Relaxed structures: P4/mmm FePd(100) on P-6m2 WC(10-10)

3 cells of FePd(100) on 4 of WC(10-10), with [010] along [0001]; the film is strained by +4.9% and +4.1% in the plane and −5.0% along its normal. The learned potential PET-MAD placed the film on the substrate, for up to three pairs of terminations. DFT then relaxed up to 6 Å on each side of the interface, with the rest of the substrate held and the rest of the film rigid, and the same atoms of each slab alone.

The interface (20 C, 15 Fe, 15 Pd and 20 W atoms), relaxed in r2SCAN+rVV10:
70
Lattice="2.8329 0 0 0 11.6196 0 0 0 38.4" pbc="T T F"
W 2.83 0 7.242
W 2.83 2.905 7.242
W 2.83 5.809 7.242
W 2.83 8.714 7.242
C 1.413 1.452 7.968
C 1.413 4.357 7.968
C 1.413 7.262 7.968
C 1.413 10.167 7.968
W 2.831 1.453 9.673
W 2.831 4.357 9.673
W 2.831 7.262 9.673
W 2.831 10.167 9.673
C 1.411 0 10.529
C 1.411 2.905 10.529
C 1.411 5.81 10.529
C 1.411 8.715 10.529
W 0 0 12.203
W 0 2.905 12.203
W 0 5.81 12.203
W 0 8.715 12.203
C 1.416 1.453 13.041
C 1.416 4.357 13.041
C 1.416 7.262 13.041
C 1.416 10.167 13.041
W 0 1.46 14.731
W 0 4.357 14.709
W 0 7.263 14.709
W 0 10.16 14.731
C 1.417 5.81 15.502
C 1.417 0 15.566
C 1.417 2.916 15.57
C 1.417 8.704 15.57
W 0 0 17.246
W 0 5.81 17.178
W 0 2.936 17.27
W 0 8.684 17.27
C 1.417 1.468 17.878
C 1.417 10.152 17.877
C 1.417 4.424 18.014
C 1.417 7.196 18.012
Fe 1.417 5.813 19.46
Fe 1.417 1.907 19.705
Fe 1.417 9.72 19.706
Pd 0 0.004 20.719
Pd 0.001 3.89 20.67
Pd 0 7.737 20.669
Fe 1.417 5.814 22.078
Fe 1.417 1.957 22.202
Fe 1.417 9.671 22.203
Pd 0.001 3.908 23.35
Pd 0.001 7.72 23.35
Pd 0.001 0.004 23.376
Fe 1.418 1.941 24.717
Fe 1.418 5.814 24.717
Fe 1.418 9.687 24.717
Pd 0.002 0.004 26
Pd 0.002 3.878 26
Pd 0.002 7.751 26
Fe 1.418 1.941 27.284
Fe 1.418 5.814 27.284
Fe 1.418 9.687 27.284
Pd 0.002 0.004 28.567
Pd 0.002 3.878 28.567
Pd 0.002 7.751 28.567
Fe 1.418 1.941 29.85
Fe 1.418 5.814 29.85
Fe 1.418 9.687 29.85
Pd 0.002 0.004 31.133
Pd 0.002 3.878 31.133
Pd 0.002 7.751 31.133

The strained slab of P4/mmm FePd(100) alone (15 Fe and 15 Pd atoms), relaxed in r2SCAN+rVV10:
30
Lattice="2.8329 0 0 0 11.6196 0 0 0 25.6" pbc="T T F"
Fe 1.417 1.941 7.145
Fe 1.417 5.814 7.145
Fe 1.417 9.687 7.145
Pd 0.001 0.004 8.068
Pd 0.001 3.877 8.068
Pd 0.001 7.75 8.068
Fe 1.418 1.941 9.534
Fe 1.418 5.814 9.534
Fe 1.418 9.687 9.534
Pd 0.001 0.004 10.785
Pd 0.001 3.878 10.785
Pd 0.001 7.751 10.785
Fe 1.418 1.941 12.158
Fe 1.418 5.814 12.158
Fe 1.418 9.687 12.158
Pd 0.001 0.004 13.442
Pd 0.001 3.878 13.442
Pd 0.001 7.751 13.442
Fe 1.418 1.941 14.725
Fe 1.418 5.814 14.725
Fe 1.418 9.687 14.725
Pd 0.001 0.004 16.008
Pd 0.001 3.878 16.008
Pd 0.001 7.751 16.008
Fe 1.418 1.941 17.291
Fe 1.418 5.814 17.291
Fe 1.418 9.687 17.291
Pd 0.001 0.004 18.574
Pd 0.001 3.878 18.574
Pd 0.001 7.751 18.574
